Relaxed surfaces of CdNd2Te4 (Fd-3m)

Miller indices refer to the conventional cell with roughly a = 12.9 Å. A slab's termination, or an adsorbate's site, needn't be the most stable one. Unless it was free, the lattice is the bulk crystal's, which may come from another functional.

A (100) slab (8 Cd, 16 Nd and 32 Te atoms), relaxed in r2SCAN with the first 26 atoms held:
56
Lattice="9.0963 0 0 0 18.1927 0 0 0 28.3842" pbc="T T F"
Te 4.548 0.061 12.541
Te 4.548 4.488 12.541
Te 4.548 9.157 12.541
Te 4.548 13.584 12.541
Te 0 0.061 12.627
Nd 2.274 2.274 12.584
Nd 6.822 2.274 12.584
Te 0 4.488 12.627
Te 0 9.157 12.627
Nd 2.274 11.37 12.584
Nd 6.822 11.37 12.584
Te 0 13.584 12.627
Cd 4.548 6.822 14.192
Cd 4.548 15.919 14.192
Nd 0 0 15.8
Te 2.214 2.274 15.757
Te 6.883 2.274 15.757
Nd 0 4.548 15.8
Te 2.214 6.822 15.843
Te 6.883 6.822 15.843
Nd 0 9.096 15.8
Te 2.214 11.37 15.757
Te 6.883 11.37 15.757
Nd 0 13.645 15.8
Te 2.214 15.919 15.843
Te 6.883 15.919 15.843
Te 2.325 6.906 9.079
Te 6.772 6.906 9.079
Te 2.325 15.835 9.079
Te 6.772 15.835 9.079
Te 2.628 2.274 9.33
Te 6.469 2.274 9.33
Te 2.355 11.37 9.45
Te 6.741 11.37 9.45
Nd 4.548 4.925 9.544
Nd 4.548 9.192 9.508
Nd 4.548 13.549 9.508
Nd 4.548 17.816 9.544
Cd 0 2.274 9.886
Cd 0 7.072 10.671
Cd 0 15.669 10.671
Cd 4.548 11.37 17.518
Cd 4.548 2.274 17.717
Cd 0 2.274 18.659
Nd 2.44 6.977 18.853
Nd 6.657 6.977 18.853
Nd 2.44 15.764 18.853
Nd 6.657 15.764 18.853
Te 0 4.886 19.048
Te 0 8.879 18.954
Te 0 13.862 18.954
Te 0 17.855 19.048
Te 4.548 4.667 19.205
Te 4.548 18.074 19.205
Te 4.548 9.142 19.322
Te 4.548 13.598 19.322

A (111) slab (8 Cd, 16 Nd and 32 Te atoms), relaxed in r2SCAN:
56
Lattice="9.0963 0 0 0 15.7553 0 0 0 30.3743" pbc="T T F"
Nd 6.822 3.821 8.248
Te 2.274 9.404 9.277
Te 0.239 13.05 9.42
Te 4.309 13.05 9.42
Te 6.822 1.309 9.692
Te 4.583 5.127 9.651
Te 9.061 5.127 9.651
Te 6.822 9.119 9.692
Te 2.274 1.342 9.799
Cd 2.274 6.794 9.837
Cd 6.822 13.312 10.352
Nd 0.047 10.492 11.246
Nd 4.501 10.492 11.246
Nd 2.274 14.404 11.395
Nd 6.822 6.653 11.536
Nd 0.049 2.479 11.607
Nd 4.499 2.479 11.607
Te 6.822 11.829 13.14
Te 6.822 3.941 13.246
Te 0 7.927 13.245
Te 4.548 7.927 13.245
Te 2.274 11.751 13.161
Te 2.274 3.84 13.394
Te 0.082 15.69 13.407
Te 4.466 15.69 13.407
Cd 2.274 6.555 14.334
Cd 6.822 14.417 14.422
Nd 6.822 9.265 15.074
Nd 2.274 1.238 15.3
Cd 6.822 3.949 16.04
Cd 2.274 11.842 15.953
Te 6.822 6.664 16.981
Te 4.63 10.569 16.968
Te 9.014 10.569 16.968
Te 0 2.577 17.13
Te 4.548 2.577 17.13
Te 2.274 6.562 17.129
Te 2.274 14.43 17.234
Te 6.822 14.508 17.213
Nd 2.274 3.85 18.838
Nd 4.598 8.025 18.767
Nd 9.047 8.025 18.767
Nd 6.822 11.855 18.979
Nd 4.595 0.011 19.129
Nd 9.05 0.011 19.129
Cd 2.274 12.947 20.022
Cd 6.822 3.709 20.538
Te 6.822 9.162 20.575
Te 2.274 1.385 20.683
Te 0.035 5.376 20.723
Te 4.513 5.376 20.723
Te 2.274 9.194 20.682
Te 4.787 13.209 20.954
Te 8.857 13.209 20.954
Te 6.822 1.099 21.097
Nd 2.274 6.683 22.126

A (100) slab (4 Cd, 8 Nd and 16 Te atoms), relaxed in r2SCAN with the first 14 atoms held:
28
Lattice="9.0963 0 0 0 9.0963 0 0 0 26.819" pbc="T T F"
Te 2.274 2.335 10.976
Nd 0 4.548 11.019
Nd 4.548 4.548 11.019
Te 2.274 6.762 10.976
Te 6.822 2.335 11.062
Te 6.822 6.762 11.062
Cd 2.274 0 12.627
Nd 6.822 2.274 14.235
Te 4.609 4.548 14.192
Te 9.036 4.548 14.192
Nd 6.822 6.822 14.235
Te 4.609 0 14.278
Te 9.036 0 14.278
Cd 2.274 4.548 15.843
Te 0.122 0 7.636
Te 4.427 0 7.636
Nd 2.274 2.262 7.93
Nd 2.274 6.835 7.93
Te 0.112 4.548 7.953
Te 4.436 4.548 7.953
Cd 6.822 0 9.086
Cd 6.822 4.548 16.775
Nd 0.228 0 17.256
Nd 4.32 0 17.256
Te 6.822 1.968 17.589
Te 2.274 2.274 17.639
Te 2.274 6.822 17.639
Te 6.822 7.128 17.589

A (311) slab (6 Cd, 12 Nd and 24 Te atoms), relaxed in r2SCAN with the first 18 atoms held:
42
Lattice="9.0963 0 0 -4.5482 15.0846 0 0 0 27.1561" pbc="T T F"
Te 0.061 1.39 11.639
Te 4.488 1.39 11.639
Te -2.274 8.987 11.665
Te 2.274 8.95 11.742
Cd 6.822 6.171 12.162
Nd 2.274 3.428 12.647
Nd 0 10.971 12.647
Nd 4.548 10.971 12.647
Cd 6.822 0.686 13.132
Te -2.274 12.991 13.552
Te 2.274 12.955 13.63
Te 0.061 5.467 13.656
Te 4.488 5.467 13.656
Nd 2.274 7.542 14.586
Te 2.274 2.13 15.543
Te 0.061 9.618 15.517
Te 4.488 9.618 15.517
Te 6.822 2.094 15.621
Te 4.747 8.354 7.407
Te 6.851 1.017 7.491
Te 2.269 0.93 7.962
Nd 4.623 2.75 8.926
Nd -0.055 2.787 8.948
Nd -2.68 10.261 8.925
Cd 2.04 13.809 8.948
Te 6.812 4.874 9.613
Cd 3.38 7.46 9.576
Te -0.172 12.176 9.585
Te 2.328 4.818 9.694
Te 4.456 12.429 9.77
Nd -2.263 14.429 10.628
Cd -2.29 8.187 16.219
Cd -2.07 14.378 16.164
Nd 4.559 4.256 16.451
Nd 2.281 11.766 16.459
Nd 0.009 4.113 16.764
Te 2.332 6.128 17.362
Te 4.706 13.362 17.537
Te 0.216 13.678 17.73
Te 6.792 6.005 17.79
Nd 7.255 0.454 18.14
Te -0.603 2.801 19.431

A (310) slab (10 Cd, 20 Nd and 40 Te atoms), relaxed in r2SCAN with the first 28 atoms held:
70
Lattice="12.8642 0 0 0 20.34 0 0 0 24.7543" pbc="T T F"
Te 9.605 8.19 10.838
Te 9.691 18.36 10.838
Te 3.259 8.082 10.892
Nd 6.432 8.136 10.865
Nd 0 18.306 10.865
Te 3.173 18.252 10.892
Te 12.821 0.99 11.828
Te 6.475 11.16 11.828
Te 6.475 1.044 11.936
Nd 9.648 1.017 11.882
Cd 11.256 6.102 11.882
Nd 9.648 11.187 11.882
Te 12.821 11.214 11.936
Cd 8.04 16.272 11.882
Te 9.605 4.014 12.926
Te 3.259 4.122 12.872
Nd 6.432 4.068 12.899
Nd 0 14.238 12.899
Te 9.691 14.184 12.926
Te 3.173 14.292 12.872
Cd 1.608 2.034 13.916
Nd 3.216 7.119 13.916
Te 6.389 7.092 13.862
Cd 4.824 12.204 13.916
Te 0.043 17.262 13.862
Nd 3.216 17.289 13.916
Te 0.043 7.146 13.97
Te 6.389 17.316 13.97
Te 6.376 0.09 7.549
Te 0.056 10.26 7.549
Te 6.847 9.315 7.861
Te 12.449 19.485 7.861
Nd 9.879 9.531 8.152
Nd 9.417 19.701 8.152
Te 3.056 2.276 8.565
Te 3.376 12.446 8.565
Cd 6.844 2.451 8.948
Cd 12.452 12.621 8.948
Nd 0.04 2.051 9.007
Te 9.746 2.269 8.983
Nd 6.392 12.221 9.007
Te 9.55 12.439 8.983
Te 12.761 5.151 9.627
Te 6.535 15.321 9.627
Cd 4.52 0.107 9.742
Cd 1.912 10.277 9.742
Te 6.22 5.056 9.795
Te 0.212 15.226 9.795
Nd 2.979 5.016 10.014
Nd 3.453 15.186 10.014
Nd 6.218 0.12 14.824
Nd 0.214 10.29 14.824
Te 3.233 10.112 14.878
Te 9.835 10.127 14.919
Te 3.199 20.282 14.878
Te 9.461 20.297 14.919
Cd 8.759 7.544 15.357
Cd 10.537 17.714 15.357
Te 6.53 2.999 15.842
Nd 9.629 3.063 15.824
Nd 9.668 13.233 15.824
Te 12.766 13.169 15.842
Te 12.722 2.609 16.071
Te 6.575 12.779 16.071
Nd 0.124 5.562 16.561
Nd 6.308 15.732 16.561
Te 2.912 6.438 16.876
Te 3.52 16.608 16.876
Te 9.891 5.883 17.232
Te 9.405 16.053 17.232

A (100) slab (8 Cd, 16 Nd and 32 Te atoms), relaxed in r2SCAN:
56
Lattice="9.0963 0 0 0 18.1927 0 0 0 28.4698" pbc="T T F"
Te 0 4.661 7.527
Te 0 8.983 7.527
Te 4.548 4.685 7.895
Te 4.548 8.959 7.895
Nd 2.27 6.822 8.114
Nd 6.826 6.822 8.114
Cd 0 3.187 9.803
Cd 0 10.457 9.803
Te 2.362 15.919 10.705
Te 6.734 15.919 10.705
Nd 4.548 4.462 10.95
Nd 4.548 9.182 10.95
Te 2.343 2.168 11.046
Te 6.753 2.168 11.046
Te 2.343 11.476 11.046
Te 6.753 11.476 11.046
Te 2.361 6.822 11.174
Te 6.735 6.822 11.174
Nd 4.548 13.803 11.257
Nd 4.548 18.034 11.257
Cd 0 15.919 12.284
Cd 0 6.822 12.762
Te 0 0.008 14.171
Nd 2.274 2.261 14.235
Nd 6.822 2.261 14.235
Te 4.548 4.441 14.18
Te 4.548 9.203 14.18
Nd 2.274 11.383 14.235
Nd 6.822 11.383 14.235
Te 0 13.637 14.171
Te 4.548 0.008 14.299
Te 0 4.441 14.29
Te 0 9.203 14.29
Te 4.548 13.637 14.299
Cd 4.548 6.822 15.708
Cd 4.548 15.919 16.185
Nd 0 13.803 17.212
Nd 0 18.034 17.212
Te 2.187 6.822 17.296
Te 6.909 6.822 17.296
Te 2.205 2.168 17.424
Te 6.892 2.168 17.424
Te 2.205 11.476 17.424
Te 6.892 11.476 17.424
Nd 0 4.462 17.52
Nd 0 9.182 17.52
Te 2.186 15.919 17.765
Te 6.91 15.919 17.765
Cd 4.548 3.187 18.667
Cd 4.548 10.457 18.667
Nd 2.278 6.822 20.356
Nd 6.818 6.822 20.356
Te 0 4.685 20.575
Te 0 8.959 20.575
Te 4.548 4.661 20.943
Te 4.548 8.983 20.943
